Relaxed structures: PtCuZn3Sn2

One point defect at a time was put into PtCuZn3Sn2: Sn vacancy; Zn-on-Sn antisite. The perfect cell has 42 atoms. Its lattice was held, and the atoms relaxed.

PtCuZn3Sn2 (P63/mmc), relaxed in r2SCAN+rVV10:
{"group": "P6_3/mmc", "cell": {"a": 4.275, "c": 15.325}, "sites": [["Cu", "2d", "1/3", "2/3", 0.75], ["Pt", "2a", 0, 0, 0], ["Sn", "4f", "1/3", "2/3", 0.5743], ["Zn", "2c", "1/3", "2/3", 0.25], ["Zn", "4e", 0, 0, 0.1707]]}

A neutral Sn vacancy in PtCuZn3Sn2 (P63/mmc), 42-atom cell, relaxed in r2SCAN:
{"group": "P31m", "cell": {"a": 7.443, "c": 15.375}, "sites": [["Cu", "1a", 0, 0, 0.2581], ["Cu", "2b", "1/3", "2/3", 0.2546], ["Cu", "3c", 0, 0.3319, 0.7519], ["Pt", "3c", 0, 0.6484, 0.9987], ["Pt", "3c", 0, 0.6668, 0.4997], ["Sn", "1a", 0, 0, 0.4263], ["Sn", "2b", "1/3", "2/3", 0.0827], ["Sn", "2b", "1/3", "2/3", 0.4264], ["Sn", "3c", 0, 0.3125, 0.9328], ["Sn", "3c", 0, 0.3338, 0.5752], ["Zn", "1a", 0, 0, 0.7579], ["Zn", "2b", "1/3", "2/3", 0.7529], ["Zn", "3c", 0, 0.3384, 0.2468], ["Zn", "3c", 0, 0.6558, 0.8305], ["Zn", "3c", 0, 0.6597, 0.3227], ["Zn", "3c", 0, 0.6695, 0.6707], ["Zn", "3c", 0, 0.747, 0.1545]]}

A neutral Sn vacancy in PtCuZn3Sn2 (P63/mmc), 42-atom cell, relaxed in PBEsol:
{"group": "P31m", "cell": {"a": 7.403, "c": 15.338}, "sites": [["Cu", "1a", 0, 0, 0.2589], ["Cu", "2b", "1/3", "2/3", 0.2548], ["Cu", "3c", 0, 0.3318, 0.7519], ["Pt", "3c", 0, 0.6472, 0.9987], ["Pt", "3c", 0, 0.667, 0.4996], ["Sn", "1a", 0, 0, 0.4265], ["Sn", "2b", "1/3", "2/3", 0.0836], ["Sn", "2b", "1/3", "2/3", 0.4262], ["Sn", "3c", 0, 0.311, 0.9326], ["Sn", "3c", 0, 0.3343, 0.5756], ["Zn", "1a", 0, 0, 0.7589], ["Zn", "2b", "1/3", "2/3", 0.7521], ["Zn", "3c", 0, 0.3391, 0.2469], ["Zn", "3c", 0, 0.6543, 0.8305], ["Zn", "3c", 0, 0.6608, 0.3224], ["Zn", "3c", 0, 0.6711, 0.6708], ["Zn", "3c", 0, 0.7504, 0.1537]]}

A neutral Sn vacancy in PtCuZn3Sn2 (P63/mmc), 42-atom cell, relaxed in r2SCAN+rVV10:
{"group": "P31m", "cell": {"a": 7.405, "c": 15.325}, "sites": [["Cu", "1a", 0, 0, 0.2584], ["Cu", "2b", "1/3", "2/3", 0.2546], ["Cu", "3c", 0, 0.3319, 0.7519], ["Pt", "3c", 0, 0.6485, 0.9988], ["Pt", "3c", 0, 0.6667, 0.4997], ["Sn", "1a", 0, 0, 0.4262], ["Sn", "2b", "1/3", "2/3", 0.0832], ["Sn", "2b", "1/3", "2/3", 0.4261], ["Sn", "3c", 0, 0.3125, 0.9323], ["Sn", "3c", 0, 0.3338, 0.5756], ["Zn", "1a", 0, 0, 0.7579], ["Zn", "2b", "1/3", "2/3", 0.7527], ["Zn", "3c", 0, 0.3385, 0.2468], ["Zn", "3c", 0, 0.6558, 0.8304], ["Zn", "3c", 0, 0.6601, 0.3226], ["Zn", "3c", 0, 0.6696, 0.6708], ["Zn", "3c", 0, 0.7481, 0.1545]]}

A neutral Zn-on-Sn antisite in PtCuZn3Sn2 (P63/mmc), 42-atom cell, relaxed in r2SCAN:
{"group": "P31m", "cell": {"a": 7.443, "c": 15.375}, "sites": [["Cu", "1a", 0, 0, 0.2471], ["Cu", "2b", "1/3", "2/3", 0.2514], ["Cu", "3c", 0, 0.3329, 0.7511], ["Pt", "3c", 0, 0.6665, 0.0009], ["Pt", "3c", 0, 0.6681, 0.4998], ["Sn", "1a", 0, 0, 0.4229], ["Sn", "2b", "1/3", "2/3", 0.0769], ["Sn", "2b", "1/3", "2/3", 0.4261], ["Sn", "3c", 0, 0.3278, 0.9289], ["Sn", "3c", 0, 0.3334, 0.5744], ["Zn", "1a", 0, 0, 0.0711], ["Zn", "1a", 0, 0, 0.7542], ["Zn", "2b", "1/3", "2/3", 0.7517], ["Zn", "3c", 0, 0.3357, 0.2457], ["Zn", "3c", 0, 0.6619, 0.3278], ["Zn", "3c", 0, 0.6625, 0.8308], ["Zn", "3c", 0, 0.6681, 0.6709], ["Zn", "3c", 0, 0.6908, 0.1672]]}

A neutral Zn-on-Sn antisite in PtCuZn3Sn2 (P63/mmc), 42-atom cell, relaxed in PBEsol:
{"group": "P31m", "cell": {"a": 7.403, "c": 15.338}, "sites": [["Cu", "1a", 0, 0, 0.247], ["Cu", "2b", "1/3", "2/3", 0.2514], ["Cu", "3c", 0, 0.3329, 0.7511], ["Pt", "3c", 0, 0.6668, 0.0009], ["Pt", "3c", 0, 0.6682, 0.4998], ["Sn", "1a", 0, 0, 0.4224], ["Sn", "2b", "1/3", "2/3", 0.0772], ["Sn", "2b", "1/3", "2/3", 0.4257], ["Sn", "3c", 0, 0.3283, 0.9287], ["Sn", "3c", 0, 0.3336, 0.5749], ["Zn", "1a", 0, 0, 0.0709], ["Zn", "1a", 0, 0, 0.7541], ["Zn", "2b", "1/3", "2/3", 0.7513], ["Zn", "3c", 0, 0.3359, 0.2462], ["Zn", "3c", 0, 0.662, 0.3277], ["Zn", "3c", 0, 0.6624, 0.8308], ["Zn", "3c", 0, 0.6682, 0.671], ["Zn", "3c", 0, 0.6916, 0.1671]]}

A neutral Zn-on-Sn antisite in PtCuZn3Sn2 (P63/mmc), 42-atom cell, relaxed in r2SCAN+rVV10:
{"group": "P31m", "cell": {"a": 7.405, "c": 15.325}, "sites": [["Cu", "1a", 0, 0, 0.2471], ["Cu", "2b", "1/3", "2/3", 0.2514], ["Cu", "3c", 0, 0.3329, 0.7511], ["Pt", "3c", 0, 0.6666, 0.0009], ["Pt", "3c", 0, 0.6681, 0.4998], ["Sn", "1a", 0, 0, 0.4226], ["Sn", "2b", "1/3", "2/3", 0.0772], ["Sn", "2b", "1/3", "2/3", 0.4257], ["Sn", "3c", 0, 0.3279, 0.9285], ["Sn", "3c", 0, 0.3335, 0.5749], ["Zn", "1a", 0, 0, 0.0717], ["Zn", "1a", 0, 0, 0.7543], ["Zn", "2b", "1/3", "2/3", 0.7514], ["Zn", "3c", 0, 0.3356, 0.2457], ["Zn", "3c", 0, 0.6623, 0.3278], ["Zn", "3c", 0, 0.6624, 0.8307], ["Zn", "3c", 0, 0.6683, 0.671], ["Zn", "3c", 0, 0.69, 0.1674]]}
